Relaxed point defects in Te10Sr12BiAs3Ca4 (R-3m)

Each is one defect in a periodic cell, named by the atoms that it adds and removes. Nearby atoms may have rearranged, and its site needn't be the most stable one. Unless it was free, the lattice is the bulk crystal's, which may come from another functional.

One Te vacancy (As6Bi2Ca8Sr24Te19), relaxed in r2SCAN+rVV10:
59
Lattice="4.7757 8.2718 0 4.7757 -8.2718 0 0 22.0582 -26.9344" pbc="T T T"
Te 4.776 13.786 -26.905
Te 2.39 17.924 -26.916
Te 7.161 17.924 -26.916
Te 4.776 22.056 -26.916
Sr 4.776 16.547 -25.011
Sr 2.391 20.678 -25.011
Sr 7.161 20.678 -25.011
Sr 4.776 24.815 -25.019
Te 4.776 11.021 -23.096
Te 2.381 15.169 -23.096
Te 7.171 15.169 -23.096
Te 4.776 19.301 -23.096
Sr 4.776 13.786 -21.19
Sr 2.387 17.922 -21.202
Sr 7.164 17.922 -21.202
Sr 4.776 22.059 -21.202
Te 2.379 12.403 -19.316
Te 7.172 12.403 -19.316
Te 4.776 16.554 -19.316
Sr 4.776 10.9 -17.47
Sr 2.276 15.23 -17.47
Sr 7.275 15.23 -17.47
Sr 4.776 19.301 -17.406
Bi 4.776 13.786 -15.648
As 4.776 5.51 -15.511
As 2.384 9.653 -15.511
As 7.168 9.653 -15.511
Ca 4.776 8.272 -14.656
Ca 2.312 12.364 -14.602
Ca 7.239 12.364 -14.602
Ca 4.776 16.631 -14.602
Ca 4.776 5.408 -12.377
Ca 2.296 9.704 -12.377
Ca 7.256 9.704 -12.377
Ca 4.776 13.786 -12.335
As 2.393 12.41 -11.456
As 7.159 12.41 -11.456
As 4.776 16.538 -11.456
Bi 4.776 8.272 -11.378
Sr 4.776 2.757 -9.527
Sr 2.328 6.859 -9.51
Sr 7.223 6.859 -9.51
Sr 4.776 11.098 -9.51
Te 4.776 5.506 -7.62
Te 2.381 9.655 -7.62
Te 7.171 9.655 -7.62
Te 4.776 13.786 -7.573
Sr 4.776 0.019 -5.7
Sr 2.405 4.126 -5.7
Sr 7.147 4.126 -5.7
Sr 4.776 8.272 -5.731
Te 4.776 2.757 -3.777
Te 2.391 6.895 -3.8
Te 7.16 6.895 -3.8
Te 4.776 11.025 -3.8
Sr 4.776 -2.757 -1.901
Sr 2.383 1.376 -1.891
Sr 7.169 1.376 -1.891
Sr 4.776 5.521 -1.891
